Relaxed crystal structures

MnIrPt (I4mm), relaxed in r2SCAN:
{"group": "I4mm", "cell": {"a": 2.738, "c": 11.39}, "sites": [["Mn", "2a", 0, 0, 0], ["Ir", "2a", 0, 0, 0.655], ["Pt", "2a", 0, 0, 0.3336]]}

NaMnSi (P4/nmm), relaxed in r2SCAN:
{"group": "P4/nmm", "origin": 2, "cell": {"a": 4.264, "c": 6.621}, "sites": [["Na", "2c", 0.25, 0.25, 0.6491], ["Mn", "2a", 0.75, 0.25, 0], ["Si", "2c", 0.25, 0.25, 0.1761]]}

MnRhIr (P4/mmm), relaxed in r2SCAN:
{"group": "P4/mmm", "cell": {"a": 2.722, "c": 22.093}, "sites": [["Ir", "1a", 0, 0, 0], ["Mn", "2h", 0.5, 0.5, 0.0823], ["Ir", "2g", 0, 0, 0.1645], ["Mn", "2h", 0.5, 0.5, 0.2467], ["Rh", "2g", 0, 0, 0.3284], ["Rh", "2h", 0.5, 0.5, 0.4151], ["Ir", "1b", 0, 0, 0.5]]}

MnRhIr (P4/mmm), relaxed in r2SCAN:
{"group": "P4/mmm", "cell": {"a": 2.719, "c": 44.232}, "sites": [["Ir", "1a", 0, 0, 0], ["Mn", "2h", 0.5, 0.5, 0.0411], ["Ir", "2g", 0, 0, 0.0823], ["Mn", "2h", 0.5, 0.5, 0.1234], ["Ir", "2g", 0, 0, 0.1646], ["Mn", "2h", 0.5, 0.5, 0.2057], ["Ir", "2g", 0, 0, 0.2468], ["Mn", "2h", 0.5, 0.5, 0.288], ["Rh", "2g", 0, 0, 0.3292], ["Rh", "2h", 0.5, 0.5, 0.372], ["Rh", "2g", 0, 0, 0.4142], ["Rh", "2h", 0.5, 0.5, 0.4575], ["Ir", "1b", 0, 0, 0.5]]}

MnRuIr (P4/mmm), relaxed in r2SCAN:
{"group": "P4/mmm", "cell": {"a": 2.716, "c": 22.148}, "sites": [["Ir", "1a", 0, 0, 0], ["Mn", "2h", 0.5, 0.5, 0.0822], ["Ir", "2g", 0, 0, 0.1646], ["Mn", "2h", 0.5, 0.5, 0.2463], ["Ru", "2g", 0, 0, 0.3326], ["Ru", "2h", 0.5, 0.5, 0.4126], ["Ir", "1b", 0, 0, 0.5]]}

MnRhIr (P4/mmm), relaxed in r2SCAN:
{"group": "P4/mmm", "cell": {"a": 2.72, "c": 66.274}, "sites": [["Ir", "1a", 0, 0, 0], ["Mn", "2h", 0.5, 0.5, 0.0275], ["Ir", "2g", 0, 0, 0.0549], ["Mn", "2h", 0.5, 0.5, 0.0824], ["Ir", "2g", 0, 0, 0.1098], ["Mn", "2h", 0.5, 0.5, 0.1373], ["Ir", "2g", 0, 0, 0.1647], ["Mn", "2h", 0.5, 0.5, 0.1922], ["Ir", "2g", 0, 0, 0.2196], ["Mn", "2h", 0.5, 0.5, 0.247], ["Ir", "2g", 0, 0, 0.2745], ["Mn", "2h", 0.5, 0.5, 0.302], ["Rh", "2g", 0, 0, 0.3295], ["Rh", "2h", 0.5, 0.5, 0.358], ["Rh", "2g", 0, 0, 0.3862], ["Rh", "2h", 0.5, 0.5, 0.4146], ["Rh", "2g", 0, 0, 0.4429], ["Rh", "2h", 0.5, 0.5, 0.4716], ["Ir", "1b", 0, 0, 0.5]]}

MnRhIr (Imm2), relaxed in r2SCAN:
{"group": "Imm2", "cell": {"a": 2.724, "b": 3.745, "c": 8.13}, "sites": [["Mn", "2a", 0, 0, 0], ["Rh", "2a", 0, 0, 0.3329], ["Ir", "2a", 0, 0, 0.6622]]}

MnRhIr (Pnma), relaxed in r2SCAN:
{"group": "Pnma", "cell": {"a": 5.359, "b": 3.859, "c": 7.994}, "sites": [["Mn", "4c", 0.3696, 0.25, 0.0891], ["Rh", "4c", 0.8688, 0.25, 0.0844], ["Ir", "4c", 0.883, 0.25, 0.7459]]}

MnRhIr (P4/mmm), relaxed in r2SCAN:
{"group": "P4/mmm", "cell": {"a": 3.818, "c": 11.262}, "sites": [["Mn", "1a", 0, 0, 0], ["Mn", "1c", 0.5, 0.5, 0], ["Ir", "4i", 0, 0.5, 0.1613], ["Mn", "2g", 0, 0, 0.3299], ["Rh", "2h", 0.5, 0.5, 0.3326], ["Rh", "2e", 0, 0.5, 0.5]]}

MnRhIr (P4/mmm), relaxed in r2SCAN:
{"group": "P4/mmm", "cell": {"a": 3.835, "c": 22.299}, "sites": [["Mn", "1a", 0, 0, 0], ["Mn", "1c", 0.5, 0.5, 0], ["Ir", "4i", 0, 0.5, 0.0819], ["Mn", "2g", 0, 0, 0.1639], ["Mn", "2h", 0.5, 0.5, 0.1632], ["Ir", "4i", 0, 0.5, 0.2447], ["Mn", "2g", 0, 0, 0.3289], ["Rh", "2h", 0.5, 0.5, 0.331], ["Rh", "4i", 0, 0.5, 0.4154], ["Rh", "1b", 0, 0, 0.5], ["Rh", "1d", 0.5, 0.5, 0.5]]}
